Relaxed surfaces of Co9Al5Te2Pt (I4mm)

Miller indices refer to the conventional cell with roughly a = 4.0 Å, c = 29.2 Å. A slab's termination, or an adsorbate's site, needn't be the most stable one. Unless it was free, the lattice is the bulk crystal's, which may come from another functional.

A (001) slab (5 Al, 9 Co, 1 Pt and 2 Te atoms, net moment 8.2 μB), relaxed in r2SCAN with the first 11 atoms held:
17
Lattice="3.9876 0 0 0 3.9876 0 0 0 26.1688" pbc="T T F"
Te 0 0 5.872
Co 1.994 0 7.431
Co 0 1.994 7.431
Al 1.994 1.994 8.795
Al 0 0 8.886
Co 1.994 0 10.319
Co 0 1.994 10.319
Co 0 0 11.704
Al 1.994 1.994 11.705
Co 1.994 0 13.093
Co 0 1.994 13.093
Al 0 0 14.53
Al 1.994 1.994 14.568
Co 1.994 0 15.98
Co 0 1.994 15.98
Pt 1.994 1.994 17.625
Te 0 0 17.836

A (001) slab with F added as an adsorbate (10 Al, 18 Co, 1 F, 2 Pt and 4 Te atoms, net moment 17.2 μB), relaxed in r2SCAN with the first 22 atoms held:
35
Lattice="3.9876 3.9876 0 -3.9876 3.9876 0 0 0 26.1688" pbc="T T F"
Te 0 0 5.872
Te 0 3.988 5.872
Co 0 1.994 7.431
Co -1.994 3.988 7.431
Co 1.994 3.988 7.431
Co 0 5.981 7.431
Al -1.994 1.994 8.795
Al 1.994 1.994 8.795
Al 0 0 8.886
Al 0 3.988 8.886
Co 0 1.994 10.319
Co -1.994 3.988 10.319
Co 1.994 3.988 10.319
Co 0 5.981 10.319
Co 0 0 11.704
Al -1.994 1.994 11.705
Al 1.994 1.994 11.705
Co 0 3.988 11.704
Co 0 1.994 13.093
Co -1.994 3.988 13.093
Co 1.994 3.988 13.093
Co 0 5.981 13.093
Al 0 3.987 14.525
Al 3.987 3.987 14.525
Al -1.994 1.995 14.583
Al 1.994 1.993 14.566
Co 0.023 1.99 15.983
Co -1.994 4.012 15.988
Co 1.994 3.966 15.984
Co -0.023 5.978 15.983
Pt -1.994 1.995 17.591
Pt 1.994 1.997 17.652
Te 0 0 17.8
Te 0 3.988 17.8
F 1.994 2.009 19.67

A (001) slab with F added as an adsorbate (10 Al, 18 Co, 1 F, 2 Pt and 4 Te atoms, net moment 16.8 μB), relaxed in r2SCAN with the first 22 atoms held:
35
Lattice="3.9876 3.9876 0 -3.9876 3.9876 0 0 0 26.1688" pbc="T T F"
Te 0 0 5.872
Te 0 3.988 5.872
Co 0 1.994 7.431
Co -1.994 3.988 7.431
Co 1.994 3.988 7.431
Co 0 5.981 7.431
Al -1.994 1.994 8.795
Al 1.994 1.994 8.795
Al 0 0 8.886
Al 0 3.988 8.886
Co 0 1.994 10.319
Co -1.994 3.988 10.319
Co 1.994 3.988 10.319
Co 0 5.981 10.319
Co 0 0 11.704
Al -1.994 1.994 11.705
Al 1.994 1.994 11.705
Co 0 3.988 11.704
Co 0 1.994 13.093
Co -1.994 3.988 13.093
Co 1.994 3.988 13.093
Co 0 5.981 13.093
Al 0 -0.001 14.55
Al 0 3.985 14.535
Al -1.992 1.995 14.579
Al 1.992 1.995 14.579
Co 0 1.989 16.002
Co -1.992 3.992 15.995
Co 1.992 3.992 15.995
Co 0 5.975 15.988
Pt -2.001 2.002 17.626
Pt 2.001 2.002 17.626
Te 0 3.989 17.814
Te 0 0.004 17.905
F 0 0.075 19.902

A (001) slab with F added as an adsorbate (10 Al, 18 Co, 1 F, 2 Pt and 4 Te atoms, net moment 17.1 μB), relaxed in r2SCAN with the first 24 atoms held:
35
Lattice="3.9876 3.9876 0 -3.9876 3.9876 0 0 0 26.1688" pbc="T T F"
Te 0 0 5.827
Te 0 3.988 5.827
Pt -1.994 1.994 6.041
Pt 1.994 1.994 6.041
Co 0 1.994 7.685
Co -1.994 3.988 7.685
Co 1.994 3.988 7.685
Co 0 5.981 7.685
Al 0 0 9.146
Al -1.994 1.994 9.085
Al 1.994 1.994 9.085
Al 0 3.988 9.146
Co 0 1.994 10.576
Co -1.994 3.988 10.576
Co 1.994 3.988 10.576
Co 0 5.981 10.576
Co 0 0 11.965
Al -1.994 1.994 11.964
Al 1.994 1.994 11.964
Co 0 3.988 11.965
Co 0 1.994 13.35
Co -1.994 3.988 13.35
Co 1.994 3.988 13.35
Co 0 5.981 13.35
Al 0 0 14.768
Al 0 3.988 14.786
Al -1.994 1.994 14.872
Al 1.994 1.994 14.872
Co 0 2.012 16.265
Co -1.976 3.988 16.266
Co 1.976 3.988 16.266
Co 0 5.964 16.267
Te 0 0.002 17.694
Te 0 3.987 17.842
F 0 7.962 19.666

A (001) slab with F added as an adsorbate (10 Al, 18 Co, 1 F, 2 Pt and 4 Te atoms, net moment 16.7 μB), relaxed in r2SCAN with the first 22 atoms held:
35
Lattice="3.9876 3.9876 0 -3.9876 3.9876 0 0 0 26.1688" pbc="T T F"
Te 0 0 5.872
Te 0 3.988 5.872
Co 0 1.994 7.431
Co -1.994 3.988 7.431
Co 1.994 3.988 7.431
Co 0 5.981 7.431
Al -1.994 1.994 8.795
Al 1.994 1.994 8.795
Al 0 0 8.886
Al 0 3.988 8.886
Co 0 1.994 10.319
Co -1.994 3.988 10.319
Co 1.994 3.988 10.319
Co 0 5.981 10.319
Co 0 0 11.704
Al -1.994 1.994 11.705
Al 1.994 1.994 11.705
Co 0 3.988 11.704
Co 0 1.994 13.093
Co -1.994 3.988 13.093
Co 1.994 3.988 13.093
Co 0 5.981 13.093
Al 0 0.001 14.525
Al 0 3.986 14.525
Al -1.986 5.981 14.576
Al 1.986 5.981 14.576
Co 0 1.994 15.965
Co -1.994 3.988 15.982
Co 1.994 3.988 15.982
Co 0 5.981 16.022
Pt -1.948 1.994 17.675
Pt 1.948 1.994 17.675
Te 0 4.072 17.766
Te 0 7.891 17.766
F 0 1.994 19.361
